Relaxed structures from a DFT study of the gas-phase addition MoO2Cl2 + CH4 → Mo(CH3O)(OH)Cl2

They can include metastable forms and fragments. Learned potentials proposed many of the starting structures.

A free molecule (1 C, 2 Cl, 4 H, 1 Mo and 2 O atoms, triplet), relaxed in ωB97X-D3(BJ):
10
pbc="F F F"
Mo 0.848 -0.88 -0.062
C -1.273 1.173 -0.637
H -1.335 1.639 -1.633
H -2.289 1.038 -0.236
H -0.692 1.819 0.038
O -0.658 -0.105 -0.769
Cl 1.584 0.672 1.433
Cl 2.628 -1.094 -1.447
O 0.508 -2.221 1.189
H 0.679 -2.04 2.125

A free molecule (1 C, 2 Cl, 4 H, 1 Mo and 2 O atoms, singlet), relaxed in ωB97X-D3(BJ):
10
pbc="F F F"
Mo -1.208 -0.041 -0.165
C 1.61 -0.301 0.86
H 2.347 -0.9 0.304
H 1.707 0.759 0.58
H 1.788 -0.416 1.941
O 0.304 -0.784 0.559
Cl -2.891 0.438 1.267
Cl -0.518 2.013 -0.851
O -1.64 -0.675 -1.866
H -1.5 -0.093 -2.629
